Relaxed structures: F-43m GaN(110) on Fddd Ag2SO4(011)

3 cells of GaN(110) on 1 of Ag2SO4(011), with [1-1-2] along [100]; the film is strained by +4.9% and +4.0% in the plane and −1.9% along its normal. The learned potential PET-MAD placed the film on the substrate, for up to three pairs of terminations. DFT then relaxed up to 6 Å on each side of the interface, with the rest of the substrate held and the rest of the film rigid, and the same atoms of each slab alone.

The strained slab of F-43m GaN(110) alone (36 Ga and 36 N atoms), relaxed in r2SCAN+rVV10:
72
Lattice="5.7743 0 0 0 8.098 0 0 0 30.24" pbc="T T F"
N 5.493 1.91 6.603
N 1.643 4.609 6.603
N 3.568 7.309 6.603
Ga 3.84 1.051 6.802
Ga 5.765 3.751 6.802
Ga 1.915 6.45 6.802
Ga 0.773 1.175 8.058
N 2.64 1.887 8.09
Ga 2.697 3.874 8.058
N 4.565 4.586 8.09
Ga 4.622 6.574 8.058
N 0.715 7.285 8.09
Ga 3.65 1.183 9.689
N 5.549 1.872 9.671
Ga 5.574 3.882 9.689
N 1.7 4.572 9.671
Ga 1.725 6.581 9.689
N 3.624 7.271 9.671
Ga 0.756 1.188 11.219
N 2.655 1.878 11.225
Ga 2.68 3.888 11.219
N 4.579 4.577 11.225
Ga 4.605 6.587 11.219
N 0.73 7.277 11.225
Ga 3.646 1.187 12.78
N 5.545 1.876 12.779
Ga 5.57 3.886 12.78
N 1.696 4.576 12.779
Ga 1.721 6.585 12.78
N 3.62 7.275 12.779
Ga 0.759 1.187 14.339
N 2.658 1.876 14.339
Ga 2.683 3.886 14.339
N 4.583 4.576 14.339
Ga 4.608 6.585 14.339
N 0.733 7.275 14.339
Ga 3.646 1.187 15.899
N 5.545 1.876 15.899
Ga 5.57 3.886 15.899
N 1.696 4.576 15.899
Ga 1.721 6.585 15.899
N 3.62 7.275 15.899
Ga 0.759 1.187 17.459
N 2.658 1.876 17.459
Ga 2.683 3.886 17.459
N 4.583 4.576 17.459
Ga 4.608 6.585 17.459
N 0.733 7.275 17.459
Ga 3.646 1.187 19.018
N 5.545 1.876 19.018
Ga 5.57 3.886 19.018
N 1.696 4.576 19.018
Ga 1.721 6.585 19.018
N 3.62 7.275 19.018
Ga 0.767 1.18 20.548
Ga 2.692 3.88 20.548
Ga 4.616 6.579 20.548
N 2.667 1.869 20.576
N 4.592 4.568 20.576
N 0.742 7.268 20.576
Ga 3.665 1.171 22.186
N 5.532 1.883 22.153
Ga 5.59 3.871 22.186
N 1.682 4.582 22.153
Ga 1.74 6.57 22.186
N 3.607 7.282 22.153
Ga 0.956 1.049 23.435
Ga 2.881 3.748 23.435
Ga 4.806 6.448 23.435
N 2.605 1.909 23.637
N 4.53 4.609 23.637
N 0.68 7.308 23.637
